Relaxed structures from a DFT study of an O vacancy near the interface of orthorhombic Hf0.5Zr0.5O2(100) on amorphous SiO2

They can include metastable forms and reference structures, such as a clean host or a free molecule. Learned potentials proposed many of the starting structures, and made any amorphous part.

A periodic cell (Hf50O347Si74Zr50), relaxed in HSE06:
521
Lattice="11.3553 11.343 0 -11.2586 11.343 0 0 0 25.8547" pbc="T T T"
O -1.613 7.969 0.024
O -1.561 19.318 0.026
O -0.094 10.237 0.065
O -0.054 21.586 0.064
O 2.892 5.989 0.159
O -6.342 7.637 0.242
O 4.971 7.635 0.23
O -4.509 12.404 0.183
O 6.788 12.395 0.203
O 2.938 17.334 0.157
O 0.357 6.774 0.316
O -4.032 8.842 0.261
O 7.28 8.846 0.259
O -1.938 13.226 0.291
O 9.357 13.225 0.293
O 0.407 18.122 0.322
O -8.853 10.915 0.383
O 2.463 10.902 0.399
O -6.349 15.473 0.408
O 4.939 15.458 0.426
Zr -2.196 4.116 0.965
Hf 1.098 4.966 0.965
Hf 3.569 9.254 1.032
Zr -8.847 13.167 0.966
Zr 2.461 13.173 0.972
Zr -2.135 15.464 0.965
Hf 1.153 16.316 0.969
Hf -7.743 9.287 1.06
Zr -0.014 8.576 1.216
Zr 0.036 19.927 1.218
Zr 4.653 5.829 1.307
Zr -4.473 10.685 1.288
Zr 6.823 10.678 1.317
Zr 4.697 17.17 1.306
Hf -3.082 7.387 1.407
Hf -0.794 11.937 1.444
Hf 10.506 11.941 1.448
Hf -5.34 14.121 1.371
Hf 5.952 14.108 1.392
Hf -3.03 18.737 1.407
O -2.519 10.75 1.757
O 8.787 10.751 1.769
O 4.274 12.95 1.818
O -7.016 12.962 1.791
O -0.398 3.708 1.853
O -4.716 6.195 1.877
O 1.865 8.459 1.888
O -0.342 15.056 1.861
O -4.664 17.545 1.878
O 1.912 19.804 1.891
O -5.99 10.092 2.411
O 5.292 10.09 2.423
O -3.567 14.667 2.44
O 7.73 14.665 2.446
O 0.926 1.088 2.466
O 2.013 3.4 2.45
O 0.977 12.43 2.462
O 2.063 14.746 2.456
O -2.421 5.606 2.596
O -1.409 7.924 2.569
O 4.159 7.901 2.65
O -2.37 16.953 2.595
O -1.362 19.274 2.571
O 3.193 5.579 2.653
O -7.151 7.919 2.667
O -0.288 10.222 2.697
O 3.238 16.932 2.654
O -0.232 21.571 2.701
O -4.784 12.369 2.754
O 6.511 12.361 2.775
O 0.702 6.158 2.933
O 0.751 17.509 2.937
O -3.825 8.693 2.958
O 7.475 8.711 2.95
O -8.293 10.754 3.038
O -5.965 15.399 3
O 5.334 15.4 3.013
O -1.517 1.63 3.113
O 2.999 10.745 3.116
O -1.456 12.966 3.115
Zr 0.253 2.848 3.625
Zr 2.425 7.324 3.616
Zr -6.667 11.855 3.62
Zr 0.312 14.184 3.629
Zr 2.471 18.677 3.622
Zr -4.251 5.118 3.662
Zr -2.051 9.692 3.73
Zr 9.265 9.699 3.732
Zr 4.605 11.85 3.673
Zr -4.197 16.461 3.659
Hf 3.429 4.08 4.022
Hf -1.001 6.303 4.027
Hf -5.657 8.597 3.969
Hf 5.644 8.593 3.965
Hf -10.051 10.885 3.991
Hf 1.24 10.865 3.994
Hf -3.304 13.157 4.027
Hf 7.992 13.154 4.031
Hf 3.47 15.438 4.031
Hf -0.951 17.644 4.026
O -0.953 4.251 4.532
O -5.468 6.545 4.479
O 5.838 6.543 4.473
O 1.257 8.797 4.503
O -3.203 11.109 4.533
O 8.11 11.107 4.544
O -7.739 13.342 4.473
O 3.556 13.364 4.489
O -0.908 15.592 4.526
O 1.31 20.145 4.51
O 0.516 1.287 5.033
O -6.235 10.352 5.032
O 0.627 12.596 5.037
O 2.762 5.818 5.115
O -1.729 8.096 5.059
O 5.057 10.337 5.056
O -3.949 14.905 5.061
O 7.349 14.906 5.066
O 2.809 17.171 5.124
O -1.682 19.441 5.06
O 1.688 3.554 5.236
O -2.828 5.828 5.227
O 1.72 14.907 5.232
O -2.781 17.173 5.225
O -7.349 8.089 5.271
O 3.945 8.084 5.255
O -0.607 10.383 5.272
O -0.536 21.725 5.28
O -5.05 12.644 5.351
O 6.25 12.635 5.362
O 0.201 6.547 5.713
O -4.327 8.834 5.665
O 6.976 8.831 5.659
O -8.822 11.102 5.716
O -2.053 13.379 5.746
O -6.559 15.619 5.708
O 4.744 15.624 5.717
O 0.242 17.885 5.718
O 9.231 13.381 5.758
Zr -2.194 4.088 6.305
Zr 4.577 6.355 6.279
Zr 0.089 8.653 6.273
Zr -4.447 10.895 6.292
Zr 6.863 10.89 6.301
Zr -8.945 13.15 6.289
Zr 2.375 13.141 6.285
Zr -2.143 15.432 6.3
Zr 4.629 17.698 6.289
Zr 0.129 19.979 6.276
Hf -3.177 7.437 6.593
Hf -7.652 9.691 6.617
Hf 3.647 9.708 6.596
Hf -0.884 11.979 6.619
Hf 10.419 11.986 6.614
Hf -3.134 18.78 6.592
Hf 1.367 5.146 6.656
Hf -5.397 14.233 6.667
Hf 5.912 14.236 6.669
Hf 1.416 16.486 6.664
O -4.877 6.259 7.117
O 1.934 8.596 7.127
O -4.832 17.603 7.111
O 1.974 19.93 7.139
O -0.358 4.005 7.176
O -2.629 10.865 7.186
O 8.682 10.861 7.187
O -7.122 13.111 7.195
O 4.2 13.11 7.19
O -0.313 15.349 7.179
O 0.829 1.15 7.595
O -1.408 7.975 7.64
O 0.877 12.49 7.592
O -1.364 19.317 7.643
O 3.149 5.683 7.684
O -5.898 10.253 7.654
O 5.4 10.255 7.653
O -3.628 14.794 7.717
O 7.679 14.796 7.724
O 3.198 17.024 7.693
O -2.53 5.708 7.844
O -0.277 10.235 7.831
O -2.484 17.052 7.843
O -0.221 21.576 7.831
O 1.991 3.414 7.94
O -7.034 8.002 7.873
O 4.27 8.012 7.856
O -4.737 12.524 7.991
O 6.577 12.52 7.995
O 2.032 14.768 7.961
O 0.765 6.298 8.332
O -3.783 8.595 8.318
O 7.522 8.603 8.312
O 3.056 10.876 8.301
O 0.81 17.64 8.339
O -1.528 1.782 8.422
O -8.232 10.846 8.371
O -1.481 13.124 8.419
O -6.009 15.328 8.416
O 5.298 15.328 8.421
Zr -4.363 5.24 8.915
Zr 2.507 7.453 8.872
Zr -2.084 9.755 8.887
Zr 9.23 9.757 8.887
Zr -4.315 16.582 8.91
Zr 2.552 18.794 8.883
Zr 0.183 2.902 8.951
Zr -6.512 12.001 8.965
Zr 4.797 12.008 8.956
Zr 0.229 14.248 8.953
Hf -10.08 10.84 9.148
Hf 1.223 10.849 9.135
Hf -1.09 6.439 9.176
Hf -1.044 17.782 9.18
Hf 3.43 4.056 9.349
Hf -5.598 8.726 9.29
Hf 5.706 8.73 9.28
Hf -3.32 13.29 9.352
Hf 7.988 13.292 9.356
Hf 3.477 15.404 9.354
O 1.227 8.797 9.645
O -5.596 6.634 9.687
O 5.71 6.637 9.676
O 1.269 20.133 9.658
O -0.98 4.379 9.829
O -0.933 15.723 9.831
O -2.992 11.303 9.979
O 8.316 11.303 9.98
O -7.711 13.334 9.999
O 3.594 13.335 9.992
O 0.652 1.236 10.099
O 0.695 12.581 10.098
O 2.739 5.849 10.247
O -1.695 8.178 10.227
O -6.129 10.491 10.245
O 5.162 10.492 10.237
O -1.65 19.522 10.229
O 2.785 17.194 10.257
O -2.883 5.996 10.4
O -0.581 10.402 10.359
O -3.947 15.073 10.407
O 7.36 15.074 10.412
O -2.838 17.338 10.398
O -0.534 21.743 10.366
O 3.899 8.225 10.536
O 1.616 3.564 10.627
O -7.406 8.225 10.55
O -5.053 12.82 10.636
O 6.252 12.821 10.635
O 1.664 14.906 10.64
O -4.27 8.987 10.936
O 7.029 8.989 10.93
O 0.021 6.582 11.003
O -6.586 15.677 11.043
O 0.063 17.922 11.011
O -2.138 2.239 11.144
O -9.03 10.869 11.119
O 2.288 10.873 11.093
O -2.089 13.582 11.14
O 4.72 15.677 11.051
Zr 4.461 6.431 11.437
Zr 0.134 8.691 11.437
Zr 4.51 17.773 11.448
Zr 0.18 20.032 11.447
Zr -2.258 4.304 11.494
Zr -9.079 12.914 11.513
Zr 2.229 12.918 11.508
Zr -2.211 15.646 11.493
Zr -4.563 10.991 11.685
Zr 6.74 10.991 11.68
Hf -1.275 11.777 11.662
Hf 10.028 11.776 11.666
Hf 1.235 5.287 11.846
Hf -3.067 7.585 11.83
Hf -3.022 18.929 11.827
Hf 1.281 16.631 11.855
O 6.388 6.414 12.144
Hf -5.35 14.415 12.107
Hf 5.957 14.416 12.112
O -4.916 6.414 12.151
O 1.824 8.274 12.277
Hf -7.954 9.528 12.317
Hf 3.358 9.532 12.3
O 1.868 19.613 12.29
O -0.439 4.016 12.516
O -0.394 15.357 12.522
O 0.271 1.507 12.594
O -2.85 11.156 12.597
O 8.449 11.155 12.597
O 0.322 12.85 12.594
O 3.009 5.843 12.821
O 3.054 17.188 12.831
O -1.409 8.211 12.875
O -0.343 10.356 12.938
O -1.368 19.555 12.878
O -0.301 21.7 12.945
O -2.523 5.834 12.988
O -7.796 12.356 12.97
O 3.509 12.355 12.965
O -2.479 17.179 12.985
O -6.14 10.422 13.082
O 5.167 10.423 13.076
O -5.181 12.639 13.137
O 6.124 12.639 13.136
O -6.684 7.772 13.179
O 4.621 7.775 13.164
O -3.807 15.188 13.223
O 7.502 15.188 13.227
O 1.891 3.296 13.272
O 1.938 14.641 13.279
Si 0.279 2.889 13.408
Si 0.327 14.23 13.412
O -4.011 8.323 13.521
O 7.291 8.324 13.516
Si -5.192 7.276 13.565
Si 6.11 7.276 13.557
O -6.731 14.783 13.565
O 4.576 14.784 13.57
O 0.807 5.876 13.764
Si -6.472 11.876 13.782
Si 4.833 11.876 13.779
O 0.852 17.216 13.774
Si -0.967 9.303 14.015
Si -0.928 20.647 14.02
Si -3.491 5.189 14.142
Si -3.447 16.533 14.138
O -8.598 9.882 14.181
O 2.714 9.884 14.167
Si 2.282 6.148 14.312
Si 2.326 17.492 14.322
Si 3.163 3.53 14.38
Si 3.212 14.875 14.385
O -4.812 6.061 14.609
O -4.77 17.405 14.602
O 0.313 8.749 14.81
O 0.352 20.094 14.816
O -0.278 2.682 14.859
O -0.23 14.019 14.863
O -2.095 9.61 15.133
O 9.199 9.611 15.133
O 2.896 4.912 15.163
O 2.538 7.466 15.183
Si 1.882 8.953 15.17
O 2.945 16.256 15.17
O 2.576 18.808 15.196
Si 1.92 20.295 15.183
O -6.505 12.031 15.408
O 4.8 12.028 15.405
O -2.618 5.007 15.485
O -8.396 13.719 15.478
O 2.913 13.72 15.483
O -2.574 16.354 15.481
O -10.909 11.645 15.986
O 0.404 11.644 15.994
Si -0.253 1.776 16.195
Si -0.207 13.116 16.2
Si -7.162 13.186 16.37
Si 4.149 13.184 16.369
O -1.786 7.363 16.458
O -6.203 14.499 16.54
O 5.114 14.493 16.542
O -1.744 18.709 16.457
Si -2.083 8.952 16.629
O -1.757 12.927 16.606
O 9.553 12.934 16.604
Si -2.048 20.296 16.629
Si -1.904 5.778 16.73
O 1.796 9.564 16.688
Si -1.86 17.124 16.727
O 1.828 20.909 16.699
O -0.51 5.021 17.058
O -0.469 16.363 17.057
Si 0.559 10.497 17.153
Si 0.59 21.847 17.152
O 0.54 2.646 17.301
O 0.58 13.987 17.309
O -3.772 14.411 17.337
O -3.505 9.154 17.432
O 7.788 9.152 17.432
O -0.842 9.684 17.392
O 7.542 14.407 17.352
O -0.811 21.034 17.392
Si -5.231 14.923 17.759
Si 6.081 14.92 17.764
O -7.593 12.747 17.875
O 3.718 12.746 17.875
Si -2.565 13.512 17.87
Si 8.754 13.511 17.878
Si -0.222 3.818 18.117
O -2.687 5.571 18.11
Si -0.185 15.161 18.12
O -2.645 16.918 18.107
O -5.178 16.498 18.152
O 6.135 16.496 18.155
O -10.468 11.339 18.51
O 0.873 11.317 18.516
O -1.564 3.099 18.71
O -3.17 12.282 18.707
O 8.163 12.276 18.714
O -1.53 14.444 18.706
Si -4.219 8.914 18.898
Si 7.076 8.914 18.898
Si -3.98 5.807 19.009
Si -3.937 17.152 19.006
O -5.715 14.091 19.053
O 5.593 14.09 19.058
O -5.832 9.059 19.19
O 5.464 9.058 19.189
O 0.67 4.327 19.334
O -3.994 7.378 19.295
O 7.303 7.379 19.297
Si -7.02 13.19 19.345
Si 4.288 13.187 19.346
O 0.703 15.671 19.34
O 1.288 6.887 19.695
O 1.342 18.225 19.693
O -3.504 9.95 19.911
O 7.79 9.95 19.912
Si 0.325 10.928 19.986
Si -2.799 11.394 19.998
Si 8.509 11.386 20.011
O 0.639 20.699 20.043
Si 0.372 22.271 19.986
O 0.564 9.353 20.071
O -1.227 11.228 20.103
O 10.077 11.198 20.145
O -6.569 11.874 20.139
O 4.739 11.87 20.137
O -3.856 5.056 20.426
Si 1.167 5.424 20.376
O -8.204 8.698 20.424
O 3.09 8.708 20.424
O -7.972 13.998 20.394
O 3.335 13.993 20.395
O -3.806 16.398 20.42
Si 1.212 16.765 20.379
Si 1.555 8.218 20.579
Si -6.601 8.786 20.615
Si 4.695 8.788 20.615
Si 1.613 19.56 20.57
O 2.633 5.083 20.927
O 2.676 16.418 20.928
O -10.254 11.746 21.154
O 1.04 11.744 21.164
O -6.183 15.681 21.244
O 5.121 15.681 21.246
O -3.257 12.202 21.294
O 8.042 12.201 21.299
Si 3.56 3.89 21.442
O -6.086 7.445 21.364
O 5.208 7.444 21.362
Si 3.607 15.228 21.444
O 0.189 5.512 21.668
O -6.238 9.937 21.699
O 5.063 9.936 21.701
Si -6.573 11.504 21.719
Si 4.73 11.503 21.717
Si -4.673 15.946 21.702
Si 6.631 15.946 21.706
O 0.237 16.863 21.672
O 1.068 7.929 22.1
O 1.109 19.284 22.089
O -4.022 14.588 22.258
O 7.282 14.587 22.261
O -7.991 11.756 22.39
O 3.311 11.758 22.385
Si -4.013 12.994 22.441
Si 7.286 12.993 22.446
O -5.508 12.397 22.54
O 5.791 12.399 22.54
Si -9.565 11.97 22.581
Si 1.739 11.967 22.586
O -4.793 5.758 22.841
Si 0.46 6.609 22.836
O -4.74 17.105 22.833
Si 0.509 17.966 22.835
Si -5.821 7.012 22.903
Si 5.486 7.01 22.898
O 3.341 3.648 23.034
O 3.388 14.986 23.036
O 1.379 2.101 23.172
O 1.425 13.44 23.179
O 4.114 6.657 23.658
O -0.893 6.753 23.698
O -10.071 10.896 23.694
O 1.249 10.889 23.702
O 4.16 18.012 23.661
O -0.844 18.105 23.7
O -5.118 8.206 23.763
O 6.189 8.208 23.756
O -3.175 12.739 23.804
O 8.113 12.734 23.815
O 1.632 6.2 23.853
O 1.681 17.567 23.854
Si 2.487 2.83 24.146
Si 2.535 14.17 24.151
Si 2.848 6.916 24.662
Si 2.896 18.278 24.67
O -7.963 13.068 24.983
O 3.342 13.064 24.989
O 2.694 8.447 25.155
O 2.742 19.804 25.171
Si -1.106 6.431 25.288
Si -5.413 8.666 25.266
Si 5.904 8.668 25.259
Si -10.164 11.082 25.28
Si 1.157 11.074 25.288
Si -3.32 13.244 25.304
Si 7.969 13.237 25.315
Si -1.053 17.781 25.29
O 1.859 3.565 25.505
O 1.909 14.909 25.508
O -0.621 4.791 25.551
O -6.084 10.09 25.648
O 5.224 10.086 25.65
O -0.565 16.139 25.551
O -3.805 14.744 25.665
O 7.483 14.737 25.675
O 0.588 1.203 25.799
O -2.658 5.887 25.835
O 0.647 12.538 25.8
O -2.603 17.235 25.838
